Relaxed crystal structures

RbLaF4 (Pnma), relaxed in HSE06:
{"group": "Pnma", "cell": {"a": 6.481, "b": 3.867, "c": 16.296}, "sites": [["Rb", "4c", 0.7228, 0.75, 0.201], ["La", "4c", 0.2482, 0.25, 0.0586], ["F", "4c", 0.8679, 0.25, 0.0358], ["F", "4c", 0.5, 0.25, 0.9445], ["F", "4c", 0.1093, 0.75, 0.1301], ["F", "4c", 0.4035, 0.25, 0.1877]]}

TlLuF4 (Pnma), relaxed in HSE06:
{"group": "Pnma", "cell": {"a": 5.942, "b": 3.575, "c": 17.433}, "sites": [["Tl", "4c", 0.7085, 0.75, 0.1902], ["Lu", "4c", 0.2462, 0.25, 0.0515], ["F", "4c", 0.8668, 0.25, 0.031], ["F", "4c", 0.4888, 0.25, 0.95], ["F", "4c", 0.1106, 0.75, 0.1136], ["F", "4c", 0.4131, 0.25, 0.1628]]}

LuAgF4 (P3), relaxed in HSE06:
{"group": "P3", "cell": {"a": 6.192, "c": 6.926}, "sites": [["Lu", "1b", "1/3", "2/3", 0.25], ["Lu", "1b", "1/3", "2/3", 0.7505], ["Lu", "1c", "2/3", "1/3", 0.9945], ["Ag", "1c", "2/3", "1/3", 0.4983], ["Ag", "1a", 0, 0, 0.1798], ["Ag", "1a", 0, 0, 0.6363], ["F", "3d", 0.4076, 0.3371, 0.2219], ["F", "3d", 0.4019, 0.334, 0.775], ["F", "3d", 0.5959, 0.6933, 0.9994], ["F", "3d", 0.5911, 0.7149, 0.4985]]}

LuAgF4 (Pnma), relaxed in HSE06:
{"group": "Pnma", "cell": {"a": 5.82, "b": 3.514, "c": 15.218}, "sites": [["Ag", "4c", 0.7214, 0.75, 0.2064], ["Lu", "4c", 0.2478, 0.25, 0.0604], ["F", "4c", 0.8639, 0.25, 0.0326], ["F", "4c", 0.4906, 0.25, 0.941], ["F", "4c", 0.0977, 0.75, 0.1335], ["F", "4c", 0.411, 0.25, 0.1901]]}

LuAgF4 (Cm), relaxed in HSE06:
{"group": "Cm", "cell": {"a": 12.314, "b": 6.953, "c": 6.218, "beta": 120.1}, "sites": [["Ag", "2a", 0, 0, 0], ["Ag", "2a", 0.1604, 0, 0.6784], ["Ag", "2a", 0.4825, 0, 0.0125], ["Lu", "2a", 0.6612, 0, 0.6834], ["Lu", "4b", 0.3254, 0.251, 0.3457], ["F", "2a", 0.2019, 0, 0.3262], ["F", "2a", 0.329, 0, 0.1224], ["F", "2a", 0.439, 0, 0.6077], ["F", "2a", 0.6976, 0, 0.328], ["F", "2a", 0.8421, 0, 0.1123], ["F", "2a", 0.9392, 0, 0.5757], ["F", "4b", 0.0266, 0.2853, 0.4098], ["F", "4b", 0.1554, 0.283, 0.9466], ["F", "4b", 0.2989, 0.2815, 0.6912]]}

LuAgF4 (Cm), relaxed in HSE06:
{"group": "Cm", "cell": {"a": 12.338, "b": 6.957, "c": 10.727, "beta": 89.91}, "sites": [["Lu", "4b", 0, 0.2503, 0.3333], ["Lu", "4b", 0.254, 0.2496, 0.8325], ["Lu", "2a", 0.2512, 0, 0.1655], ["Lu", "2a", 0.5033, 0, 0.6643], ["Ag", "2a", 0.7507, 0, 0.1652], ["Ag", "2a", 0.0021, 0, 0.6663], ["Ag", "2a", -0.0069, 0, 0.0045], ["Ag", "2a", 0.5121, 0, 0], ["Ag", "2a", 0.2457, 0, 0.5097], ["Ag", "2a", 0.7522, 0, 0.4857], ["F", "4b", 0.1149, 0.2157, 0.1623], ["F", "4b", 0.3227, 0.2176, 0.0332], ["F", "4b", 0.3148, 0.2177, 0.3038], ["F", "4b", 0.3681, 0.2186, 0.6612], ["F", "4b", 0.575, 0.2193, 0.5314], ["F", "4b", 0.5692, 0.2142, 0.801], ["F", "2a", 0.1233, 0, 0.3485], ["F", "2a", 0.1789, 0, 0.9509], ["F", "2a", 0.4478, 0, 0.2023], ["F", "2a", 0.3773, 0, 0.8424], ["F", "2a", 0.4325, 0, 0.4528], ["F", "2a", 0.7073, 0, 0.6993], ["F", "2a", 0.6144, 0, 0.3336], ["F", "2a", 0.6932, 0, 0.9446], ["F", "2a", 0.9459, 0, 0.2161], ["F", "2a", 0.8719, 0, 0.8432], ["F", "2a", 0.9352, 0, 0.446], ["F", "2a", 0.1976, 0, 0.7193]]}

KTlF4 (P3121), relaxed in HSE06:
{"group": "P3_121", "cell": {"a": 8.243, "c": 10.507}, "sites": [["Tl", "3a", 0.1893, 0, "1/3"], ["Tl", "3a", 0.7386, 0, "1/3"], ["K", "6c", 0.189, 0.5134, 0.3254], ["F", "6c", 0.1541, 0.0489, 0.607], ["F", "6c", 0.7418, 0.0654, 0.5377], ["F", "6c", 0.1491, 0.4475, 0.5724], ["F", "6c", 0.7311, 0.5473, 0.6048]]}

KTlF4 (P3121), relaxed in HSE06:
{"group": "P3_121", "cell": {"a": 8.317, "c": 9.782}, "sites": [["K", "3a", 0.1833, 0, "1/3"], ["K", "3a", 0.6982, 0, "1/3"], ["Tl", "6c", 0.2313, 0.5265, 0.3573], ["F", "6c", 0.0046, 0.5937, 0.3825], ["F", "6c", 0.0535, 0.2406, 0.3987], ["F", "6c", 0.1884, 0.4991, 0.1308], ["F", "6c", 0.1967, 0.5445, 0.5936]]}

TlLuF4 (P3121), relaxed in HSE06:
{"group": "P3_121", "cell": {"a": 8.222, "c": 10.42}, "sites": [["Tl", "6c", 0.1664, 0.4837, 0.3266], ["Lu", "3a", 0.1758, 0, "1/3"], ["Lu", "3a", 0.6428, 0, "1/3"], ["F", "3a", 0.9107, 0, "1/3"], ["F", "3b", 0.8173, 0, "5/6"], ["F", "6c", 0.0775, 0.7591, 0.4627], ["F", "6c", 0.1103, 0.4643, 0.579], ["F", "6c", 0.2071, 0.4858, 0.0669]]}

HgCdF4 (I41/amd), relaxed in HSE06:
{"group": "I4_1/amd", "origin": 2, "cell": {"a": 5.496, "c": 10.971}, "sites": [["Hg", "4a", 0, 0.75, 0.125], ["Cd", "4b", 0, 0.25, 0.375], ["F", "16f", 0.2572, 0, 0]]}

PbYbF4 (I41/amd), relaxed in HSE06:
{"group": "I4_1/amd", "origin": 2, "cell": {"a": 5.801, "c": 11.516}, "sites": [["Pb", "4a", 0, 0.75, 0.125], ["Yb", "4b", 0, 0.25, 0.375], ["F", "16f", 0.264, 0, 0]]}

LuAgF4 (P-1), relaxed in HSE06:
{"group": "P-1", "cell": {"a": 6.244, "b": 7.088, "c": 13.754, "alpha": 61.15, "beta": 89.23, "gamma": 115.74}, "sites": [["Ag", "2i", 0.3301, 0.6662, 0.7711], ["Lu", "2i", 0.3279, 0.6563, 0.0196], ["Lu", "2i", 0.3347, 0.6695, 0.2719], ["Lu", "2i", 0.3405, 0.6707, 0.5251], ["Ag", "2i", -0.0162, -0.0253, 0.1151], ["Ag", "2i", 0.0194, 0.0133, 0.3602], ["F", "2i", 0.424, 0.3073, 0.8665], ["F", "2i", 0.3803, 0.3073, 0.096], ["F", "2i", 0.4078, 0.3481, 0.361], ["F", "2i", 0.4038, 0.3089, 0.6061], ["F", "2i", 0.6793, 0.1115, 0.652], ["F", "2i", 0.692, 0.1017, 0.9158], ["F", "2i", 0.6586, 0.0618, 0.1596], ["F", "2i", 0.6965, 0.0724, 0.4373], ["F", "2i", 0.8849, 0.5798, 0.7905], ["F", "2i", 0.9333, 0.6082, 0.027], ["F", "2i", 0.9419, 0.6087, 0.3023], ["F", "2i", 0.8939, 0.588, 0.533]]}

LuAgF4 (P-1), relaxed in HSE06:
{"group": "P-1", "cell": {"a": 6.223, "b": 7.12, "c": 13.748, "alpha": 61.04, "beta": 89.55, "gamma": 115.77}, "sites": [["Ag", "2i", 0.331, 0.6584, 0.772], ["Lu", "2i", 0.3297, 0.6621, 0.016], ["Lu", "2i", 0.3389, 0.6763, 0.2669], ["Lu", "2i", 0.3325, 0.6649, 0.5243], ["Ag", "1a", 0, 0, 0], ["Ag", "1b", 0, 0, 0.5], ["Ag", "2i", 0.0131, 0.0179, 0.2641], ["F", "2i", 0.4221, 0.3037, 0.8682], ["F", "2i", 0.3816, 0.31, 0.0963], ["F", "2i", 0.4092, 0.35, 0.3632], ["F", "2i", 0.4029, 0.3077, 0.6046], ["F", "2i", 0.6837, 0.1136, 0.6531], ["F", "2i", 0.6887, 0.0972, 0.9158], ["F", "2i", 0.6638, 0.0618, 0.1621], ["F", "2i", 0.6901, 0.0796, 0.4327], ["F", "2i", 0.883, 0.5753, 0.7924], ["F", "2i", 0.9348, 0.6097, 0.0258], ["F", "2i", 0.9401, 0.6124, 0.3008], ["F", "2i", 0.9007, 0.5891, 0.5349]]}

TlLuF4 (Cmcm), relaxed in HSE06:
{"group": "Cmcm", "cell": {"a": 4.319, "b": 17.469, "c": 6.482}, "sites": [["Tl", "4c", 0, 0.3092, 0.25], ["Lu", "4c", 0, 0.0825, 0.25], ["F", "4a", 0, 0, 0], ["F", "4c", 0, 0.5787, 0.25], ["F", "8f", 0, 0.172, 0.0313]]}

TlLuF4 (Pbcm), relaxed in HSE06:
{"group": "Pbcm", "cell": {"a": 6.776, "b": 8.26, "c": 8.337}, "sites": [["Tl", "4d", 0.5383, 0.2865, 0.25], ["Lu", "4a", 0, 0, 0], ["F", "4c", 0.0959, 0.25, 0], ["F", "4d", 0.0826, 0.9766, 0.25], ["F", "8e", 0.2867, 0.9246, 0.9401]]}
